Relaxed point defects in Ga3O3N (Ima2)

Each is one defect in a periodic cell, named by the atoms that it adds and removes. Nearby atoms may have rearranged, and its site needn't be the most stable one. Unless it was free, the lattice is the bulk crystal's, which may come from another functional.

One interstitial N atom (Ga36N13O36, charge -1), loosely relaxed in r2SCAN:
85
Lattice="0 8.252 -5.9083 8.8398 4.126 -2.9541 -2.9466 -4.126 -8.8624" pbc="T T T"
Ga 5.862 8.235 -14.873
O 2.855 6.216 -14.784
O 5.897 6.189 -14.793
Ga 4.383 5.066 -14.739
O 4.382 8.364 -13.384
Ga 1.449 6.15 -13.334
N -1.492 4.004 -13.164
N 4.44 4.007 -13.206
N 1.458 4.225 -13.189
Ga 2.988 4.177 -12.027
O -0.225 1.939 -11.893
Ga -0.022 4.044 -11.925
Ga 5.888 4.081 -11.904
O 2.91 6.278 -11.936
O 5.812 2.046 -11.827
O 3.034 2.105 -11.836
O 0.077 6.136 -11.794
O 5.909 6.125 -11.793
Ga 4.442 7.343 -11.775
Ga 7.384 9.156 -11.791
Ga 1.437 1.053 -11.699
Ga 1.467 -1.997 -10.375
Ga -1.533 1.988 -10.366
Ga 4.396 2.036 -10.357
N 1.003 3.609 -10.38
O -1.679 3.96 -10.401
O 4.575 3.99 -10.409
O 2.114 4.55 -10.383
Ga 1.527 6.336 -10.435
Ga 7.287 6.178 -10.34
N 1.448 -0.078 -10.198
N -1.514 0.061 -10.21
N 4.397 0.107 -10.218
N 7.355 8.126 -10.225
N 4.419 8.377 -10.214
Ga -0.047 -0.037 -8.958
Ga 2.927 0.009 -8.957
Ga 5.887 8.256 -8.977
O 0.046 -2.052 -8.858
O 0.084 6.193 -8.895
Ga 2.956 8.279 -8.948
Ga -1.49 -3.2 -8.801
O -0.203 1.897 -8.75
O 3.007 2.011 -8.806
O 5.821 2.008 -8.84
Ga 4.38 5.053 -8.823
O 5.937 6.205 -8.845
O 2.941 6.311 -8.783
O 5.822 10.295 -8.85
Ga 7.353 11.435 -8.808
Ga 1.347 3.004 -8.685
O 1.439 -0.095 -7.46
Ga 1.481 6.114 -7.457
O 1.45 8.143 -7.467
O 7.336 8.135 -7.481
O 4.42 8.38 -7.459
O -1.488 0.028 -7.437
Ga 4.417 2.097 -7.409
Ga 7.348 6.133 -7.411
N 4.405 4.02 -7.259
N 7.357 4.209 -7.257
N 1.467 4.194 -7.244
Ga -0.018 4.104 -6.027
Ga 2.939 4.125 -6
Ga 5.876 4.118 -6.016
Ga 1.462 0.964 -5.854
O -0.092 2.071 -5.895
O 3.006 2.089 -5.889
O 5.832 2.083 -5.897
O 0.041 6.155 -5.929
O 2.853 6.156 -5.91
O 5.943 6.156 -5.91
Ga 4.394 7.29 -5.866
Ga -1.484 -0.992 -5.835
Ga 4.424 2.047 -4.454
O 4.411 4.041 -4.497
O 1.411 4.178 -4.531
O 7.355 4.209 -4.523
Ga 1.413 6.198 -4.482
Ga 7.357 6.204 -4.46
N 1.475 -0.048 -4.292
Ga -0.014 -0.019 -3.057
O -0.09 2.016 -2.952
O 3.003 2.049 -2.939
Ga 1.443 3.167 -2.904

One interstitial N atom (Ga36N13O36, charge -3), loosely relaxed in r2SCAN:
85
Lattice="0 8.252 -5.9083 8.8398 4.126 -2.9541 -2.9466 -4.126 -8.8624" pbc="T T T"
Ga 5.839 8.216 -14.875
O 2.889 6.199 -14.783
O 5.96 6.156 -14.822
Ga 4.429 5.066 -14.72
Ga 4.423 2.083 -13.302
Ga 1.536 6.164 -13.299
N 4.457 4.005 -13.177
N -1.473 4.014 -13.098
N 1.512 4.231 -13.13
O 6.151 7.994 -13.023
O -0.025 1.948 -11.983
Ga 0.043 4.083 -11.924
Ga 5.943 4.101 -11.907
Ga 3.044 4.216 -11.91
O 3.005 6.263 -11.919
Ga 4.603 7.426 -11.907
Ga 7.441 9.018 -11.913
Ga 1.499 0.92 -11.79
O 5.848 2.05 -11.818
O 3.034 2.076 -11.826
O 0.119 6.162 -11.784
O 5.965 6.011 -11.631
Ga 1.51 -2.031 -10.361
Ga 4.401 2.04 -10.352
O 4.617 3.967 -10.417
Ga 1.567 6.279 -10.391
O 2.158 4.499 -10.268
N 4.455 8.38 -10.252
N 1.454 -0.118 -10.231
N 4.398 0.108 -10.202
N -1.45 0.159 -10.218
Ga -1.407 2.154 -10.241
N 7.377 8.121 -10.219
N -0.269 3.756 -10.099
Ga 2.862 0.103 -8.98
O 2.929 2.133 -8.968
Ga 1.284 3.299 -8.972
Ga 5.912 8.24 -9.004
Ga 2.989 8.298 -8.995
O 0.079 -2.079 -8.855
Ga -0.016 -0.044 -8.929
Ga 4.374 5.07 -8.868
O 5.852 10.299 -8.854
Ga -1.46 -3.195 -8.763
O 5.822 2.004 -8.82
O 5.96 6.207 -8.811
O 0.113 6.282 -8.843
Ga 7.383 11.43 -8.802
O 2.98 6.364 -8.742
O 0.011 1.813 -8.547
Ga 4.339 2.134 -7.452
O 7.363 8.142 -7.461
O 4.461 8.373 -7.451
O 1.365 -0.164 -7.446
O -1.465 -0.024 -7.411
O 3.891 0.297 -7.425
Ga 1.487 6.179 -7.431
Ga 7.373 6.155 -7.392
O 1.487 8.19 -7.438
Ga -1.461 2.026 -7.341
N 4.412 4.043 -7.293
N 7.386 4.23 -7.252
N 1.468 4.259 -7.307
Ga 0.013 4.116 -6.061
Ga 2.928 4.141 -6.059
Ga 5.9 4.088 -6.045
Ga 1.492 0.952 -5.895
O 5.852 2.12 -5.919
O 0.08 6.183 -5.893
O 2.887 6.186 -5.904
O 5.963 6.155 -5.891
Ga -1.458 -1.002 -5.814
O -0.056 2.089 -5.827
O 2.966 2.171 -5.848
Ga 4.433 7.308 -5.835
Ga 4.476 2.036 -4.504
O 4.458 4.015 -4.544
O 1.453 4.198 -4.544
O 7.378 4.23 -4.499
Ga 1.479 6.188 -4.431
N 1.509 -0.066 -4.317
Ga 0.026 -0.007 -3.062
O -0.047 2.039 -2.925
O 3.034 2.055 -2.941
Ga 1.49 3.21 -2.891

One interstitial N atom (Ga36N13O36, charge +2, atomic moments summing to 0.8 μB), loosely relaxed in r2SCAN:
85
Lattice="0 8.252 -5.9083 8.8398 4.126 -2.9541 -2.9466 -4.126 -8.8624" pbc="T T T"
Ga 5.867 8.227 -14.86
Ga 4.398 5.058 -14.698
O 2.842 6.197 -14.713
O 5.947 6.203 -14.747
N 1.471 3.193 -13.547
O 4.404 8.353 -13.378
Ga -1.481 2.096 -13.297
Ga 4.419 2.095 -13.297
Ga 1.479 6.329 -13.287
N -1.411 4.029 -13.11
N 4.359 4.027 -13.119
N 1.509 4.296 -13.121
Ga 5.919 4.093 -11.925
Ga 1.472 0.973 -11.753
O -0.078 2.133 -11.75
O 3.025 2.126 -11.751
O 5.843 2.069 -11.797
O 0.107 6.13 -11.824
O 2.855 6.147 -11.808
O 5.942 6.134 -11.789
Ga 4.436 7.315 -11.768
Ga -0.143 4.163 -11.663
Ga 3.08 4.165 -11.683
Ga 7.34 9.217 -11.707
Ga 4.461 1.977 -10.354
O 4.486 3.995 -10.378
O 1.476 4.223 -10.434
Ga 1.478 -2.023 -10.349
Ga -1.516 1.99 -10.347
O -1.539 4.021 -10.348
Ga 1.473 6.258 -10.336
N 1.479 -0.095 -10.204
N -1.481 0.075 -10.216
N 4.43 0.073 -10.21
N 7.363 8.139 -10.198
N 4.417 8.362 -10.233
Ga -0.005 0.011 -8.983
Ga 2.954 0.022 -8.972
Ga 2.945 8.272 -8.989
Ga 5.894 8.256 -8.987
O -0.091 2.026 -8.863
O 0.056 6.203 -8.869
Ga -1.447 -3.201 -8.79
O 0.108 -2.059 -8.808
O 5.832 2.026 -8.83
O 3.04 2.055 -8.846
Ga 1.459 3.122 -8.779
Ga 4.438 5.036 -8.827
O 2.901 6.202 -8.838
O 5.938 6.215 -8.808
O 5.816 10.277 -8.834
Ga 7.355 11.406 -8.8
O 1.477 -0.019 -7.456
O -1.463 0.094 -7.463
O 1.473 8.136 -7.458
O 4.416 8.313 -7.527
Ga -1.472 2.095 -7.409
Ga 4.424 2.113 -7.399
Ga 1.399 6.114 -7.424
Ga 7.436 6.121 -7.423
O 7.368 8.144 -7.446
N 1.437 4.19 -7.269
N 7.4 4.19 -7.27
N 4.422 4.095 -7.216
Ga 4.414 6.749 -6.537
Ga -0.019 4.128 -5.987
Ga 2.894 4.079 -6.003
Ga 5.946 4.074 -6.001
O 2.762 6.09 -5.981
O 6.067 6.09 -5.974
Ga -1.469 -0.96 -5.86
O -0.06 2.091 -5.896
O 3.026 2.099 -5.894
O 5.812 2.093 -5.889
O 0.056 6.161 -5.882
Ga 1.485 0.986 -5.825
O 4.418 4.046 -4.502
O 1.473 4.225 -4.496
O 7.365 4.221 -4.496
Ga 4.417 2.045 -4.435
N 1.472 -0.091 -4.3
Ga 0.011 0.012 -3.036
O -0.061 2.034 -2.921
O 3.023 2.032 -2.924
Ga 1.48 3.156 -2.895

One interstitial N atom (Ga36N13O36, charge -2, atomic moments summing to 0.8 μB), loosely relaxed in r2SCAN:
85
Lattice="0 8.252 -5.9083 8.8398 4.126 -2.9541 -2.9466 -4.126 -8.8624" pbc="T T T"
Ga 5.835 8.221 -14.879
O 2.893 6.199 -14.783
O 5.965 6.165 -14.803
Ga 4.436 5.066 -14.712
Ga -1.47 2.072 -13.291
Ga 4.424 2.085 -13.305
Ga 1.542 6.17 -13.304
N 4.445 4.003 -13.172
N 1.503 4.235 -13.155
N -1.485 4.021 -13.118
O 6.301 8.011 -13.038
Ga 0.028 4.125 -11.952
O -0.043 1.991 -11.915
Ga 5.928 4.1 -11.91
Ga 3.016 4.184 -11.917
O 2.986 6.227 -11.875
Ga 4.602 7.384 -11.873
Ga 1.489 0.927 -11.781
O 3.024 2.078 -11.823
O 5.84 2.065 -11.805
O 0.12 6.183 -11.807
Ga 7.432 9.13 -11.834
O 5.959 6.016 -11.659
O 4.527 3.995 -10.415
Ga 1.552 6.262 -10.382
Ga 4.392 2.047 -10.348
Ga -1.394 2.115 -10.28
O 1.929 4.388 -10.347
N 4.463 8.371 -10.25
N 1.459 -0.121 -10.229
N -1.457 0.133 -10.216
N 4.394 0.113 -10.21
N 7.386 8.133 -10.206
N -0.34 3.888 -10.106
Ga 2.877 0.075 -8.974
Ga 5.918 8.247 -8.994
Ga 2.994 8.272 -9
O 0.084 -2.069 -8.853
Ga -0.013 -0.054 -8.942
O 2.938 2.105 -8.921
Ga 1.298 3.258 -8.901
O 5.852 10.295 -8.856
Ga -1.462 -3.185 -8.775
O 5.819 2.018 -8.833
Ga 4.422 5.076 -8.835
O 5.974 6.211 -8.817
O 0.114 6.302 -8.82
O 2.955 6.296 -8.799
Ga 7.38 11.433 -8.804
O -0.015 1.842 -8.642
O 1.414 -0.138 -7.459
O 4.039 0.222 -7.459
O 7.374 8.143 -7.455
O 4.457 8.361 -7.468
O -1.472 0.006 -7.425
Ga -1.46 2.047 -7.362
Ga 4.363 2.119 -7.438
Ga 1.494 6.177 -7.421
Ga 7.383 6.155 -7.395
O 1.51 8.184 -7.444
N 4.421 4.036 -7.277
N 7.389 4.231 -7.252
N 1.467 4.254 -7.286
Ga 0.012 4.124 -6.034
Ga 2.937 4.131 -6.045
Ga 5.905 4.104 -6.033
Ga 1.494 0.949 -5.882
O -0.051 2.085 -5.853
O 2.99 2.139 -5.873
O 5.858 2.126 -5.901
O 0.081 6.184 -5.888
O 2.887 6.18 -5.896
O 5.966 6.157 -5.894
Ga -1.458 -0.988 -5.822
Ga 4.435 7.305 -5.849
Ga 4.46 2.032 -4.49
O 4.445 4.021 -4.535
O 1.47 4.204 -4.535
O 7.38 4.235 -4.502
N 1.51 -0.076 -4.314
Ga 0.033 0.006 -3.06
O 3.036 2.044 -2.95
O -0.045 2.036 -2.928
Ga 1.494 3.197 -2.893
Ga 4.452 2.093 -1.507

One interstitial Ga atom (Ga37N12O36, charge +3), loosely relaxed in r2SCAN:
85
Lattice="0 8.252 -5.9083 8.8398 4.126 -2.9541 -2.9466 -4.126 -8.8624" pbc="T T T"
O 2.905 6.143 -14.872
Ga 5.896 8.245 -14.89
O 6 6.172 -14.799
Ga 4.455 5.041 -14.75
Ga 1.465 5.909 -13.646
O 4.434 8.327 -13.391
Ga -1.487 2.118 -13.308
N -1.46 4.044 -13.173
N 4.414 4.04 -13.174
N 1.468 4.131 -13.159
O -0.101 2.027 -11.852
Ga -0.002 4.032 -11.93
Ga 2.949 4.036 -11.94
Ga 5.854 4.145 -11.875
Ga 1.479 0.934 -11.807
O 3.027 2.06 -11.833
O 5.812 2.09 -11.824
O 5.951 6.174 -11.812
O 0.154 6.301 -11.753
O 2.778 6.309 -11.753
Ga 4.473 7.333 -11.751
Ga 7.357 9.185 -11.799
O -1.426 4.019 -10.456
O 4.382 4.026 -10.451
Ga 4.426 1.999 -10.384
O 1.475 4.052 -10.433
N 1.464 -0.113 -10.274
Ga -1.482 2.041 -10.344
N 7.343 8.141 -10.27
N 4.447 0.078 -10.239
Ga 1.475 5.889 -10.163
N 4.402 8.371 -10.207
N -1.5 0.153 -10.11
Ga 2.966 -0.043 -9.056
O 0.025 -2.099 -8.962
Ga 0.011 -0.005 -8.994
Ga 5.893 8.238 -8.998
O 3.027 1.979 -8.858
O 5.826 2.02 -8.88
O 0.092 6.203 -8.882
O 2.854 6.206 -8.878
O 5.944 6.218 -8.881
Ga 2.98 8.231 -8.92
O 5.837 10.284 -8.904
Ga -1.521 -3.192 -8.825
O -0.057 2.003 -8.829
Ga 4.44 5.068 -8.846
Ga 7.37 11.417 -8.82
Ga 1.489 3.067 -8.718
O 1.48 -0.289 -7.688
Ga 4.431 2.079 -7.452
O 1.456 8.11 -7.491
O 7.335 8.16 -7.505
O 4.39 8.329 -7.474
O -1.477 0.097 -7.431
Ga -1.472 2.081 -7.421
Ga 1.461 6.146 -7.352
Ga 7.298 6.163 -7.421
N 4.454 4.015 -7.325
N 1.476 4.22 -7.24
N 7.381 4.242 -7.248
Ga -0.071 4.153 -6.065
Ga 3.028 4.159 -6.078
O 5.85 2.079 -5.954
Ga 5.899 4.119 -6.038
Ga 1.451 -0.484 -5.928
O -0.119 2.151 -5.862
O 3.084 2.153 -5.886
O 0.084 6.132 -5.872
O 2.858 6.13 -5.875
O 5.967 6.158 -5.912
Ga 4.421 7.237 -5.885
Ga -1.542 -0.929 -5.83
Ga 1.493 1.974 -4.94
O 4.471 4.041 -4.565
Ga 4.509 2.033 -4.505
O 1.472 3.929 -4.477
O 7.397 4.207 -4.517
Ga 7.374 6.226 -4.459
N 1.47 0.183 -4.256
Ga -0.041 -0.011 -3.008
O 2.969 2.051 -2.978
O -0.047 2.055 -2.93
Ga 1.46 3.203 -2.681
Ga 4.423 2.114 -1.616

One interstitial Ga atom (Ga37N12O36, charge +1), loosely relaxed in r2SCAN:
85
Lattice="0 8.252 -5.9083 8.8398 4.126 -2.9541 -2.9466 -4.126 -8.8624" pbc="T T T"
O 2.946 6.167 -14.954
Ga 5.896 8.246 -14.885
O 5.974 6.216 -14.76
Ga 4.468 5.06 -14.739
Ga 1.454 5.739 -13.83
Ga -1.476 2.094 -13.286
O 4.373 8.318 -13.341
N -1.471 4.033 -13.196
N 1.474 4.028 -13.169
N 4.426 4.031 -13.182
Ga 1.469 7.241 -12.229
Ga -0.019 4.113 -11.92
Ga 2.967 4.11 -11.92
Ga 5.893 4.115 -11.916
O -0.086 2.084 -11.797
O 3.04 2.087 -11.804
O 5.814 2.079 -11.822
O 5.978 6.136 -11.784
Ga 7.352 9.188 -11.784
Ga 1.484 0.995 -11.734
Ga 4.492 7.286 -11.7
O -0.071 6.065 -11.468
O 3.012 6.074 -11.479
Ga -1.48 2.022 -10.354
Ga 4.426 2.018 -10.369
O -1.518 4.001 -10.428
O 4.469 4.001 -10.42
O 1.477 4.085 -10.389
Ga 7.359 6.234 -10.355
N 1.468 -0.081 -10.172
N -1.475 0.105 -10.189
N 4.422 0.102 -10.205
N 7.344 8.168 -10.229
N 4.428 8.386 -10.206
Ga 1.473 5.955 -10.111
O -0.019 -2.108 -9.072
Ga 2.944 8.235 -9.017
Ga 5.892 8.255 -8.96
Ga -1.537 -3.217 -8.869
Ga -0.008 0.028 -8.937
Ga 2.961 0.015 -8.948
O -0.128 2.061 -8.863
O 3.074 2.062 -8.872
O 5.947 6.22 -8.865
O 5.828 10.318 -8.903
O 5.809 2.014 -8.84
Ga 4.436 5.063 -8.828
O 0.073 6.211 -8.786
O 2.867 6.213 -8.781
Ga 7.363 11.452 -8.8
Ga 1.473 3.064 -8.723
O 1.456 8.141 -7.566
O 7.347 8.165 -7.476
O 4.412 8.339 -7.475
O -1.418 0.062 -7.428
O 1.484 0.559 -7.413
Ga 4.428 2.116 -7.419
Ga 7.329 6.177 -7.395
N 4.442 4.053 -7.264
N 7.366 4.255 -7.253
Ga 1.452 6.154 -7.342
N 1.467 4.207 -7.234
Ga 5.908 4.133 -6.001
Ga -0.046 4.185 -6.018
Ga 2.981 4.182 -6.015
O 5.844 2.1 -5.931
O 0.063 6.183 -5.879
O 2.846 6.159 -5.899
O 5.988 6.155 -5.912
Ga 4.425 7.189 -5.912
Ga -1.54 -0.97 -5.79
O -0.152 2.205 -5.835
O 3.112 2.216 -5.844
Ga 1.482 1.407 -5.69
N 1.473 -0.116 -4.491
Ga 4.487 2.055 -4.476
O 4.46 4.076 -4.487
O 1.468 4.222 -4.497
O 7.381 4.23 -4.512
Ga 7.384 6.224 -4.459
Ga 0.001 -0.012 -3.105
O -0.036 2.023 -2.961
O 2.99 2.032 -3.024
Ga 1.475 3.199 -2.865
Ga 4.399 2.156 -1.648

One interstitial Ga atom (Ga37N12O36, charge +2, atomic moments summing to 0.9 μB), loosely relaxed in r2SCAN:
85
Lattice="0 8.252 -5.9083 8.8398 4.126 -2.9541 -2.9466 -4.126 -8.8624" pbc="T T T"
O 2.936 6.197 -14.889
Ga 5.899 8.252 -14.886
O 5.974 6.226 -14.755
Ga 4.479 5.065 -14.73
Ga 1.459 5.65 -13.88
Ga -1.482 2.092 -13.285
O 4.384 8.332 -13.346
N -1.463 4.034 -13.192
N 1.476 3.997 -13.157
N 4.419 4.03 -13.18
Ga 1.482 7.21 -12.149
Ga -0.02 4.09 -11.912
Ga 2.972 4.084 -11.911
Ga 5.889 4.121 -11.919
O -0.086 2.079 -11.793
O 3.04 2.079 -11.801
O 5.815 2.088 -11.819
O 5.977 6.147 -11.792
Ga 7.345 9.191 -11.77
Ga 1.484 0.988 -11.745
Ga 4.509 7.311 -11.714
O -0.016 6.106 -11.592
O 2.972 6.105 -11.585
Ga -1.479 2.03 -10.353
Ga 4.425 2.021 -10.369
O -1.489 4.023 -10.43
O 4.443 4.018 -10.421
O 1.478 4.104 -10.401
Ga 7.353 6.239 -10.357
N 1.467 -0.076 -10.177
N -1.483 0.111 -10.198
N 4.427 0.105 -10.208
N 7.344 8.168 -10.223
N 4.424 8.383 -10.198
Ga 1.479 5.95 -10.067
O -0.007 -2.069 -9.003
Ga -0.02 0.037 -8.958
Ga 2.968 0.022 -8.964
Ga 2.947 8.247 -8.998
Ga 5.896 8.262 -8.953
Ga -1.543 -3.208 -8.855
O 3.052 2.048 -8.856
O 5.948 6.227 -8.857
O 5.83 10.318 -8.893
O 5.81 2.022 -8.849
O -0.106 2.052 -8.848
Ga 4.446 5.064 -8.813
O 0.067 6.215 -8.799
O 2.881 6.222 -8.787
Ga 7.367 11.455 -8.804
Ga 1.475 3.089 -8.733
O 1.463 8.149 -7.555
O 7.345 8.172 -7.469
O -1.434 0.08 -7.44
O 1.477 0.381 -7.407
Ga 4.432 2.115 -7.42
Ga 7.333 6.177 -7.396
O 4.408 8.367 -7.443
N 4.441 4.047 -7.259
N 7.371 4.249 -7.261
Ga 1.452 6.165 -7.329
N 1.466 4.221 -7.241
Ga 5.912 4.125 -6.002
Ga -0.043 4.187 -6.017
Ga 2.975 4.174 -6.015
O 5.838 2.096 -5.926
O 3.091 2.198 -5.857
O 5.992 6.144 -5.911
O 0.064 6.187 -5.88
O 2.846 6.155 -5.896
Ga 4.428 7.156 -5.921
Ga -1.553 -0.947 -5.814
O -0.142 2.197 -5.849
Ga 1.474 1.39 -5.685
N 1.475 -0.124 -4.468
Ga 4.479 2.053 -4.478
O 4.452 4.065 -4.492
O 1.462 4.223 -4.507
O 7.386 4.227 -4.517
Ga 7.386 6.222 -4.46
Ga -0.006 -0.005 -3.093
O -0.039 2.024 -2.966
O 2.982 2.036 -3.013
Ga 1.464 3.207 -2.875
Ga 4.397 2.178 -1.666

O in place of one N atom (Ga36N11O37, charge +1), loosely relaxed in r2SCAN:
84
Lattice="0 8.252 -5.9083 8.8398 4.126 -2.9541 -2.9466 -4.126 -8.8624" pbc="T T T"
Ga 5.883 8.252 -14.891
O 2.877 6.215 -14.78
O 5.958 6.217 -14.767
Ga 4.417 5.089 -14.727
O 4.416 8.354 -13.381
Ga -1.471 2.107 -13.319
Ga 1.473 6.151 -13.331
N -1.477 4.025 -13.17
N 4.422 4.031 -13.19
N 1.474 4.231 -13.176
Ga 0.006 4.127 -11.934
Ga 2.948 4.128 -11.938
Ga 5.889 4.118 -11.936
Ga 1.475 0.959 -11.767
O -0.067 2.096 -11.806
O 3.013 2.095 -11.824
O 5.823 2.088 -11.822
O 0.068 6.157 -11.809
O 2.887 6.166 -11.819
O 5.986 6.186 -11.785
Ga 4.421 7.302 -11.769
Ga 7.365 9.245 -11.825
Ga 1.465 -2.018 -10.369
Ga -1.472 2.022 -10.374
Ga 4.418 2.027 -10.38
O -1.476 4.021 -10.408
O 4.427 4.03 -10.435
O 1.473 4.231 -10.424
Ga 1.483 6.228 -10.382
N 1.469 -0.096 -10.224
N -1.474 0.107 -10.212
N 4.413 0.106 -10.224
O 7.364 8.168 -10.246
N 4.449 8.353 -10.217
Ga 0 -0.006 -8.976
Ga 2.942 0.004 -8.98
Ga 2.943 8.254 -8.981
O 0.065 -2.038 -8.863
O 3.006 2.043 -8.866
O 5.821 2.03 -8.855
O 2.881 6.217 -8.86
O 5.985 6.244 -8.892
Ga 5.849 8.249 -8.912
O 5.845 10.263 -8.866
Ga -1.476 -3.172 -8.807
O -0.093 2.062 -8.827
Ga 1.473 3.179 -8.813
Ga 4.421 5.079 -8.823
O 0.058 6.208 -8.85
Ga 7.365 11.436 -8.812
O 1.465 -0.097 -7.476
O -1.476 0.073 -7.469
O 1.466 8.147 -7.473
O 7.364 8.161 -7.536
O 4.411 8.35 -7.464
Ga -1.474 2.036 -7.408
Ga 4.408 2.102 -7.428
Ga 7.367 6.141 -7.412
Ga 1.477 6.155 -7.414
N 4.417 4.029 -7.273
N 1.437 4.228 -7.26
N 7.364 4.224 -7.27
Ga 0.037 4.126 -5.955
Ga 2.946 4.127 -6.026
Ga 5.889 4.133 -6.021
Ga -1.475 -0.972 -5.852
Ga 1.469 0.954 -5.866
O -0.094 2.119 -5.937
O 3.008 2.092 -5.906
O 5.831 2.081 -5.897
O 0.044 6.137 -5.909
O 2.872 6.157 -5.904
O 5.962 6.173 -5.924
Ga 4.412 7.295 -5.846
Ga 4.415 2.029 -4.461
O 4.425 4.023 -4.521
O 1.477 4.227 -4.504
O 7.363 4.23 -4.525
Ga 7.365 6.23 -4.467
N 1.471 -0.097 -4.317
Ga 0 0.007 -3.066
O -0.069 2.048 -2.968
O 3.016 2.032 -2.954
Ga 1.479 3.172 -2.887

O in place of one Ga atom (Ga35N12O37, charge +1), loosely relaxed in r2SCAN:
84
Lattice="0 8.252 -5.9083 8.8398 4.126 -2.9541 -2.9466 -4.126 -8.8624" pbc="T T T"
O 5.9 8.263 -15.53
O 6.009 5.999 -14.825
Ga 4.43 5.03 -14.719
O 2.901 6.204 -14.748
Ga 4.394 2.104 -13.309
Ga 1.437 6.155 -13.297
O 4.273 8.371 -13.306
N -1.761 4.034 -13.239
N 4.368 4.018 -13.149
N 1.331 4.219 -13.14
O -0.091 2.09 -11.851
Ga 2.889 4.134 -11.915
Ga 5.883 4.177 -11.936
O 5.796 2.116 -11.79
Ga -0.096 4.145 -11.808
O 0.008 6.156 -11.804
O 2.835 6.157 -11.814
O 5.941 6.183 -11.821
Ga 4.383 7.307 -11.768
Ga 7.395 9.182 -11.779
Ga 1.476 0.952 -11.747
O 3.05 2.059 -11.747
Ga 1.514 -2.026 -10.353
Ga -1.562 2.075 -10.388
O -1.328 3.993 -10.362
O 4.396 4.12 -10.44
O 1.507 4.227 -10.409
Ga 1.469 6.222 -10.353
N 4.717 0.086 -10.285
Ga 4.441 2.188 -10.295
N 1.604 -0.098 -10.188
N -1.439 0.112 -10.203
N 7.373 8.15 -10.215
N 4.427 8.352 -10.202
Ga 0.044 0.044 -8.972
Ga 5.906 8.227 -8.966
Ga 2.963 8.256 -8.958
Ga -1.508 -3.087 -8.938
O 0.054 -2.041 -8.861
O -0.037 2.024 -8.851
O 3.06 2.01 -8.891
O 5.775 2.236 -8.905
O 5.967 6.21 -8.852
Ga 7.419 11.341 -8.937
Ga 3.031 -0.023 -8.845
Ga 1.493 3.148 -8.815
Ga 4.429 5.094 -8.789
O 0.081 6.232 -8.835
O 2.889 6.232 -8.83
O 5.869 10.289 -8.845
O 1.433 -0.116 -7.458
O -1.479 0.124 -7.487
O 7.361 8.121 -7.477
O 1.477 8.153 -7.479
Ga 4.519 2.039 -7.42
Ga -1.464 2.099 -7.432
Ga 1.493 6.13 -7.416
Ga 7.363 6.154 -7.407
O 4.429 8.353 -7.446
N 4.42 4.012 -7.256
N 1.495 4.21 -7.27
N 7.368 4.245 -7.245
Ga 0.014 4.064 -6.031
Ga 2.95 4.071 -6.011
Ga 5.888 4.126 -6.006
Ga -1.493 -0.896 -5.862
Ga 1.49 0.955 -5.857
O -0.065 2.069 -5.9
O 3.023 2.088 -5.888
O 5.856 2.089 -5.889
O 0.104 6.125 -5.893
O 5.929 6.163 -5.874
O 2.82 6.174 -5.847
Ga 4.385 7.294 -5.835
Ga 4.423 2.017 -4.467
O 4.431 4.022 -4.497
O 1.497 4.121 -4.537
O 7.373 4.232 -4.519
Ga 1.444 6.059 -4.393
N 1.484 -0.101 -4.312
Ga 0.007 0.006 -3.071
O -0.067 2.036 -2.911
O 3.043 2.039 -2.915
Ga 1.483 3.16 -2.872

O in place of one Ga atom (Ga35N12O37, charge -1), loosely relaxed in r2SCAN:
84
Lattice="0 8.252 -5.9083 8.8398 4.126 -2.9541 -2.9466 -4.126 -8.8624" pbc="T T T"
O 5.882 8.233 -15.449
O 6.022 5.881 -14.814
O 2.892 6.196 -14.755
Ga 4.412 5.02 -14.725
Ga 4.393 2.098 -13.307
Ga 1.447 6.159 -13.308
O 4.245 8.389 -13.29
N -1.719 4.006 -13.228
N 4.355 4.013 -13.157
N 1.335 4.226 -13.145
Ga 5.88 4.165 -11.954
O -0.088 2.088 -11.853
Ga 2.877 4.11 -11.912
Ga -0.168 4.167 -11.883
O 3.027 2.067 -11.776
O 5.825 2.137 -11.834
O 0.018 6.174 -11.803
O 2.838 6.156 -11.817
O 5.934 6.18 -11.833
Ga 4.379 7.31 -11.774
Ga 7.39 9.177 -11.78
Ga 1.467 0.961 -11.749
O 4.386 4.094 -10.458
Ga 1.496 -2.021 -10.362
Ga -1.552 2.064 -10.415
O 1.502 4.234 -10.415
Ga 1.458 6.218 -10.361
N 4.655 0.121 -10.273
Ga 4.497 2.108 -10.319
O -1.312 3.982 -10.348
N 1.601 -0.095 -10.196
N -1.423 0.111 -10.191
N 7.36 8.135 -10.222
N 4.418 8.35 -10.207
Ga 0.062 0.044 -8.972
Ga 5.891 8.225 -8.98
Ga 2.95 8.254 -8.967
Ga -1.5 -3.108 -8.858
O 0.069 -2.036 -8.87
Ga 3.099 -0.032 -8.924
O 3.05 2.024 -8.894
O 5.767 2.341 -8.897
O 5.951 6.194 -8.86
O 5.841 10.277 -8.855
Ga 7.389 11.372 -8.861
O -0.03 2.023 -8.848
Ga 1.498 3.154 -8.825
Ga 4.419 5.049 -8.798
O 0.07 6.233 -8.843
O 2.885 6.222 -8.842
O 1.429 -0.116 -7.458
O -1.472 0.135 -7.487
O 7.334 8.114 -7.49
O 1.472 8.164 -7.47
O 4.417 8.351 -7.453
Ga -1.468 2.095 -7.445
Ga 4.509 2.06 -7.45
Ga 1.479 6.14 -7.418
Ga 7.356 6.154 -7.414
N 1.473 4.216 -7.286
N 4.397 4.021 -7.232
N 7.371 4.254 -7.235
Ga 0.004 4.08 -6.044
Ga 2.929 4.093 -6.02
Ga 5.881 4.125 -6.017
Ga -1.487 -0.882 -5.859
Ga 1.49 0.948 -5.86
O -0.068 2.07 -5.902
O 3.005 2.097 -5.878
O 5.851 2.083 -5.896
O 0.056 6.111 -5.93
O 2.821 6.176 -5.879
O 5.923 6.171 -5.883
Ga 4.37 7.295 -5.835
O 1.495 4.15 -4.561
Ga 4.415 2.02 -4.475
O 4.433 4.02 -4.492
O 7.364 4.23 -4.51
Ga 1.388 6.148 -4.42
N 1.477 -0.103 -4.307
Ga 0.007 0.015 -3.064
O 3.025 2.049 -2.926
O -0.068 2.058 -2.927
Ga 1.474 3.204 -2.889
